Relaxed structures: RbScF2Cl2

In RbScF2Cl2, a fraction x of the Cl atoms was replaced by Br. Every composition used one cell of 12 atoms with 4 of these sites, and the atoms and the lattice relaxed.

RbScF2Cl2 (P4/mmm), relaxed in BEEF-vdW (VASP):
{"group": "P4/mmm", "cell": {"a": 4.121, "c": 8.669}, "sites": [["Cl", "2h", 0.5, 0.5, 0.2097], ["F", "2e", 0, 0.5, 0.5], ["Rb", "1a", 0, 0, 0], ["Sc", "1d", 0.5, 0.5, 0.5]]}

RbScF2Cl2 (P4/mmm), relaxed in LDA (Quantum ESPRESSO):
{"group": "P4/mmm", "cell": {"a": 3.974, "c": 8.23}, "sites": [["Cl", "2h", 0.5, 0.5, 0.2019], ["F", "2e", 0, 0.5, 0.5], ["Rb", "1a", 0, 0, 0], ["Sc", "1d", 0.5, 0.5, 0.5]]}

RbScF2Cl2 (P4/mmm), relaxed in r2SCAN+D3(BJ) (our DFT code):
{"group": "P4/mmm", "cell": {"a": 4.034, "c": 8.462}, "sites": [["Cl", "2h", 0.5, 0.5, 0.2059], ["F", "2e", 0, 0.5, 0.5], ["Rb", "1a", 0, 0, 0], ["Sc", "1d", 0.5, 0.5, 0.5]]}

RbScF2Cl2 (P4/mmm), relaxed in HSE06 (our DFT code):
{"group": "P4/mmm", "cell": {"a": 4.056, "c": 8.557}, "sites": [["Cl", "2h", 0.5, 0.5, 0.2081], ["F", "2e", 0, 0.5, 0.5], ["Rb", "1a", 0, 0, 0], ["Sc", "1d", 0.5, 0.5, 0.5]]}

Rb2Sc2F4BrCl3 (I4mm), relaxed in PBEsol (our DFT code):
{"group": "I4mm", "cell": {"a": 5.711, "c": 17.133}, "sites": [["Br", "2a", 0, 0, 0.1004], ["Cl", "2a", 0, 0, 0.3984], ["Cl", "2a", 0, 0, 0.6047], ["Cl", "2a", 0, 0, 0.8948], ["F", "8c", 0.2497, 0.2497, 0.2522], ["Rb", "4b", 0, 0.5, 0.495], ["Sc", "2a", 0, 0, 0.2539], ["Sc", "2a", 0, 0, 0.7492]]}

Rb2Sc2F4BrCl3 (I4mm), relaxed in BEEF-vdW (VASP):
{"group": "I4mm", "cell": {"a": 5.838, "c": 17.68}, "sites": [["Br", "2a", 0, 0, 0.1024], ["Cl", "2a", 0, 0, 0.3959], ["Cl", "2a", 0, 0, 0.6075], ["Cl", "2a", 0, 0, 0.8927], ["F", "8c", 0.2497, 0.2497, 0.2522], ["Rb", "4b", 0, 0.5, 0.4947], ["Sc", "2a", 0, 0, 0.2537], ["Sc", "2a", 0, 0, 0.7494]]}

Rb2Sc2F4BrCl3 (I4mm), relaxed in r2SCAN+D3(BJ) (our DFT code):
{"group": "I4mm", "cell": {"a": 5.712, "c": 17.256}, "sites": [["Br", "2a", 0, 0, 0.1012], ["Cl", "2a", 0, 0, 0.3979], ["Cl", "2a", 0, 0, 0.605], ["Cl", "2a", 0, 0, 0.8942], ["F", "8c", 0.2498, 0.2498, 0.2522], ["Rb", "4b", 0, 0.5, 0.4949], ["Sc", "2a", 0, 0, 0.254], ["Sc", "2a", 0, 0, 0.7491]]}

Rb2Sc2F4BrCl3 (I4mm), relaxed in HSE06 (our DFT code):
{"group": "I4mm", "cell": {"a": 5.744, "c": 17.451}, "sites": [["Br", "2a", 0, 0, 0.1017], ["Cl", "2a", 0, 0, 0.3966], ["Cl", "2a", 0, 0, 0.6065], ["Cl", "2a", 0, 0, 0.8933], ["F", "8c", 0.2497, 0.2497, 0.2521], ["Rb", "4b", 0, 0.5, 0.4951], ["Sc", "2a", 0, 0, 0.2538], ["Sc", "2a", 0, 0, 0.7494]]}

Rb2Sc2F4BrCl3 (I4mm), relaxed in LDA (SIESTA):
{"group": "I4mm", "cell": {"a": 5.637, "c": 16.706}, "sites": [["Br", "2a", 0, 0, 0.0994], ["Cl", "2a", 0, 0, 0.4007], ["Cl", "2a", 0, 0, 0.602], ["Cl", "2a", 0, 0, 0.8963], ["F", "8c", 0.2499, 0.2499, 0.2524], ["Rb", "4b", 0, 0.5, 0.4945], ["Sc", "2a", 0, 0, 0.2544], ["Sc", "2a", 0, 0, 0.7485]]}

RbScF2BrCl (I4/mmm), relaxed in PBEsol (our DFT code):
{"group": "I4/mmm", "cell": {"a": 5.721, "c": 17.46}, "sites": [["Br", "4e", 0, 0, 0.3498], ["Cl", "4e", 0, 0, 0.1427], ["F", "8h", 0.2495, 0.2495, 0.5], ["Rb", "4d", 0, 0.5, 0.25], ["Sc", "2a", 0, 0, 0], ["Sc", "2b", 0, 0, 0.5]]}

RbScF2BrCl (I4/mmm), relaxed in BEEF-vdW (VASP):
{"group": "I4/mmm", "cell": {"a": 5.85, "c": 18.029}, "sites": [["Br", "4e", 0, 0, 0.3519], ["Cl", "4e", 0, 0, 0.1401], ["F", "8h", 0.2493, 0.2493, 0.5], ["Rb", "4d", 0, 0.5, 0.25], ["Sc", "2a", 0, 0, 0], ["Sc", "2b", 0, 0, 0.5]]}

RbScF2BrCl (I4/mmm), relaxed in LDA (Quantum ESPRESSO):
{"group": "I4/mmm", "cell": {"a": 5.638, "c": 17.103}, "sites": [["Br", "4e", 0, 0, 0.3487], ["Cl", "4e", 0, 0, 0.1444], ["F", "8h", 0.2497, 0.2497, 0.5], ["Rb", "4d", 0, 0.5, 0.25], ["Sc", "2a", 0, 0, 0], ["Sc", "2b", 0, 0, 0.5]]}

RbScF2BrCl (I4/mmm), relaxed in r2SCAN+D3(BJ) (our DFT code):
{"group": "I4/mmm", "cell": {"a": 5.723, "c": 17.591}, "sites": [["Br", "4e", 0, 0, 0.3506], ["Cl", "4e", 0, 0, 0.1423], ["F", "8h", 0.2496, 0.2496, 0.5], ["Rb", "4d", 0, 0.5, 0.25], ["Sc", "2a", 0, 0, 0], ["Sc", "2b", 0, 0, 0.5]]}

RbScF2BrCl (I4/mmm), relaxed in HSE06 (our DFT code):
{"group": "I4/mmm", "cell": {"a": 5.755, "c": 17.79}, "sites": [["Br", "4e", 0, 0, 0.3512], ["Cl", "4e", 0, 0, 0.141], ["F", "8h", 0.2494, 0.2494, 0.5], ["Rb", "4d", 0, 0.5, 0.25], ["Sc", "2a", 0, 0, 0], ["Sc", "2b", 0, 0, 0.5]]}

Rb2Sc2F4Br3Cl (I4mm), relaxed in PBEsol (our DFT code):
{"group": "I4mm", "cell": {"a": 5.724, "c": 17.756}, "sites": [["Br", "2a", 0, 0, 0.1013], ["Br", "2a", 0, 0, 0.3976], ["Br", "2a", 0, 0, 0.6046], ["Cl", "2a", 0, 0, 0.8936], ["F", "8c", 0.2498, 0.2498, 0.2517], ["Rb", "4b", 0, 0.5, 0.4966], ["Sc", "2a", 0, 0, 0.2492], ["Sc", "2a", 0, 0, 0.7539]]}

Rb2Sc2F4Br3Cl (I4mm), relaxed in BEEF-vdW (VASP):
{"group": "I4mm", "cell": {"a": 5.856, "c": 18.332}, "sites": [["Br", "2a", 0, 0, 0.1037], ["Br", "2a", 0, 0, 0.3958], ["Br", "2a", 0, 0, 0.6066], ["Cl", "2a", 0, 0, 0.8909], ["F", "8c", 0.2497, 0.2497, 0.2517], ["Rb", "4b", 0, 0.5, 0.4966], ["Sc", "2a", 0, 0, 0.2494], ["Sc", "2a", 0, 0, 0.7537]]}

Rb2Sc2F4Br3Cl (I4mm), relaxed in r2SCAN+D3(BJ) (our DFT code):
{"group": "I4mm", "cell": {"a": 5.728, "c": 17.891}, "sites": [["Br", "2a", 0, 0, 0.102], ["Br", "2a", 0, 0, 0.3967], ["Br", "2a", 0, 0, 0.6053], ["Cl", "2a", 0, 0, 0.8933], ["F", "8c", 0.2498, 0.2498, 0.2517], ["Rb", "4b", 0, 0.5, 0.4964], ["Sc", "2a", 0, 0, 0.2491], ["Sc", "2a", 0, 0, 0.7539]]}

Rb2Sc2F4Br3Cl (I4mm), relaxed in HSE06 (our DFT code):
{"group": "I4mm", "cell": {"a": 5.759, "c": 18.089}, "sites": [["Br", "2a", 0, 0, 0.1029], ["Br", "2a", 0, 0, 0.3962], ["Br", "2a", 0, 0, 0.6059], ["Cl", "2a", 0, 0, 0.8917], ["F", "8c", 0.2497, 0.2497, 0.2516], ["Rb", "4b", 0, 0.5, 0.4968], ["Sc", "2a", 0, 0, 0.2494], ["Sc", "2a", 0, 0, 0.7537]]}

Rb2Sc2F4Br3Cl (I4mm), relaxed in LDA (SIESTA):
{"group": "I4mm", "cell": {"a": 5.65, "c": 17.328}, "sites": [["Br", "2a", 0, 0, 0.0993], ["Br", "2a", 0, 0, 0.3985], ["Br", "2a", 0, 0, 0.6033], ["Cl", "2a", 0, 0, 0.8962], ["F", "8c", 0.2499, 0.2499, 0.2519], ["Rb", "4b", 0, 0.5, 0.496], ["Sc", "2a", 0, 0, 0.2486], ["Sc", "2a", 0, 0, 0.7544]]}

RbScF2Br2 (P4/mmm), relaxed in r2SCAN (our DFT code):
{"group": "P4/mmm", "cell": {"a": 4.069, "c": 9.152}, "sites": [["Br", "2h", 0.5, 0.5, 0.2101], ["F", "2e", 0, 0.5, 0.5], ["Rb", "1a", 0, 0, 0], ["Sc", "1d", 0.5, 0.5, 0.5]]}

RbScF2Br2 (P4/mmm), relaxed in PBEsol (our DFT code):
{"group": "P4/mmm", "cell": {"a": 4.052, "c": 9.023}, "sites": [["Br", "2h", 0.5, 0.5, 0.2077], ["F", "2e", 0, 0.5, 0.5], ["Rb", "1a", 0, 0, 0], ["Sc", "1d", 0.5, 0.5, 0.5]]}

RbScF2Br2 (P4/mmm), relaxed in BEEF-vdW (VASP):
{"group": "P4/mmm", "cell": {"a": 4.146, "c": 9.319}, "sites": [["Br", "2h", 0.5, 0.5, 0.212], ["F", "2e", 0, 0.5, 0.5], ["Rb", "1a", 0, 0, 0], ["Sc", "1d", 0.5, 0.5, 0.5]]}

RbScF2Br2 (P4/mmm), relaxed in LDA (Quantum ESPRESSO):
{"group": "P4/mmm", "cell": {"a": 3.994, "c": 8.847}, "sites": [["Br", "2h", 0.5, 0.5, 0.2053], ["F", "2e", 0, 0.5, 0.5], ["Rb", "1a", 0, 0, 0], ["Sc", "1d", 0.5, 0.5, 0.5]]}

RbScF2Br2 (P4/mmm), relaxed in r2SCAN+D3(BJ) (our DFT code):
{"group": "P4/mmm", "cell": {"a": 4.056, "c": 9.094}, "sites": [["Br", "2h", 0.5, 0.5, 0.2091], ["F", "2e", 0, 0.5, 0.5], ["Rb", "1a", 0, 0, 0], ["Sc", "1d", 0.5, 0.5, 0.5]]}

RbScF2Br2 (P4/mmm), relaxed in HSE06 (our DFT code):
{"group": "P4/mmm", "cell": {"a": 4.077, "c": 9.192}, "sites": [["Br", "2h", 0.5, 0.5, 0.2107], ["F", "2e", 0, 0.5, 0.5], ["Rb", "1a", 0, 0, 0], ["Sc", "1d", 0.5, 0.5, 0.5]]}
